Relaxed structures from a DFT study of a free-standing (101) film of 8 cation layers cut from polar orthorhombic (Pca21) Hf0.5Zr0.5O2; polar axis c, Hf and Zr in alternate planes, bare

They can include metastable forms, forms that only their symmetry keeps from distorting, and reference structures, such as a clean host or a free molecule. Many lattices were held, and may come from another functional. Learned potentials proposed many of the starting structures, and made any amorphous part.

A film (8 Hf, 32 O and 8 Zr atoms), relaxed in r2SCAN+rVV10:
48
Lattice="5.0387 0 0 0 7.3042 0 0 0 27.8" pbc="T T F"
O 4.573 2.912 6.991
O 2.103 2.021 7.189
O 2.367 5.75 7.162
Hf 1.338 0.173 7.513
Zr 1.013 4.066 7.51
O 4.972 5.93 7.566
Zr 3.621 2.19 8.677
O 2.613 0.181 9.049
O 0.209 0.989 8.96
O 2.424 3.934 8.997
Hf 3.604 5.639 9.041
O 4.958 3.914 9.357
O 4.733 6.364 10.6
O 2.716 2.097 10.696
Zr 1.232 0.349 10.884
O 2.349 5.61 10.859
Hf 1.413 3.724 10.955
O 0.277 2.078 11.478
O 2.444 0.255 12.539
O 0.332 4.563 12.498
Zr 3.737 5.738 12.507
O 2.706 3.712 12.673
Hf 3.719 1.88 12.773
O 4.933 0.091 13.088
O 4.784 2.65 14.342
O 2.722 5.703 14.307
Zr 1.355 3.869 14.389
O 2.415 1.804 14.517
Hf 1.386 7.289 14.569
O 0.292 5.531 15.119
O 2.503 3.801 16.045
O 0.264 0.734 16.11
Zr 3.744 2.031 16.268
O 2.672 7.216 16.34
Hf 3.719 5.384 16.415
O 4.849 3.66 16.99
Zr 1.285 0.039 17.95
O 2.545 1.918 17.978
O 4.62 6.216 18.1
O 2.264 5.284 18.154
Hf 1.226 3.537 18.593
O 0.094 1.678 18.709
O 2.18 0.052 19.715
Hf 3.529 1.543 19.874
Zr 3.657 5.603 19.876
O 0.093 4.297 19.985
O 2.647 3.351 20.156
O 4.347 7.198 20.809

A film (8 Hf, 32 O and 8 Zr atoms), relaxed in r2SCAN+rVV10:
48
Lattice="5.0387 0 0 0 7.3042 0 0 0 28.3" pbc="T T F"
O 1.901 5.886 7.001
O 4.465 3.017 7.294
Hf 1.027 0.148 7.84
O 1.875 2.039 7.775
Zr 0.935 4.215 7.784
O 4.682 5.817 7.928
Zr 3.526 2.418 8.948
O 4.535 0.676 9.135
O 2.379 4.263 9.299
O 2.012 7.143 9.517
Hf 3.665 5.918 9.633
O 4.926 3.939 9.778
O 2.51 2.123 10.875
O 4.851 6.335 11.186
Hf 1.377 3.782 11.273
Zr 1.307 0.403 11.462
O 2.464 5.571 11.497
O 0.184 2.072 11.826
O 2.61 0.354 13.014
O 0.358 4.423 12.985
Zr 3.86 5.704 13.03
O 2.755 3.613 13.149
Hf 3.893 1.93 13.361
O 0.069 0.088 13.564
O 2.78 5.717 14.782
O 4.954 2.572 14.932
Zr 1.494 3.846 14.857
O 2.553 1.773 15.113
Hf 1.478 7.303 15.092
O 0.347 5.48 15.545
O 2.641 3.823 16.527
O 0.267 0.601 16.625
Zr 3.863 2.037 16.875
Hf 3.839 5.398 16.894
O 2.701 7.153 16.899
O 4.954 3.676 17.507
Zr 1.33 0.003 18.473
O 2.542 1.921 18.494
O 4.681 6.155 18.645
O 2.3 5.25 18.73
O 0.057 1.648 19.11
Hf 1.251 3.527 19.153
O 2.212 0.057 20.25
Hf 3.561 1.542 20.389
Zr 3.691 5.598 20.4
O 0.033 4.185 20.534
O 2.608 3.29 20.725
O 4.41 7.201 21.299
